Relaxed structures: Ca3BeN2O

In Ca3BeN2O, every Ca atom was replaced by Mg or Ba. Each began in the structure of Ca3BeN2O, and the atoms and the lattice relaxed within its symmetry.

Ca3BeN2O (P4/mmm), relaxed in LDA (GPAW):
{"group": "P4/mmm", "cell": {"a": 3.441, "c": 8.014}, "sites": [["Be", "1b", 0, 0, 0.5], ["Ca", "1a", 0, 0, 0], ["Ca", "2h", 0.5, 0.5, 0.2822], ["N", "2g", 0, 0, 0.3086], ["O", "1c", 0.5, 0.5, 0]]}

Mg3BeN2O (P4/mmm), relaxed in LDA (GPAW):
{"group": "P4/mmm", "cell": {"a": 3.041, "c": 7.505}, "sites": [["Be", "1b", 0, 0, 0.5], ["Mg", "1a", 0, 0, 0], ["Mg", "2h", 0.5, 0.5, 0.2664], ["N", "2g", 0, 0, 0.2966], ["O", "1c", 0.5, 0.5, 0]]}

Ba3BeN2O (P4/mmm), relaxed in PBEsol (Quantum ESPRESSO):
{"group": "P4/mmm", "cell": {"a": 4.017, "c": 8.773}, "sites": [["Ba", "1a", 0, 0, 0], ["Ba", "2h", 0.5, 0.5, 0.296], ["Be", "1b", 0, 0, 0.5], ["N", "2g", 0, 0, 0.3229], ["O", "1c", 0.5, 0.5, 0]]}
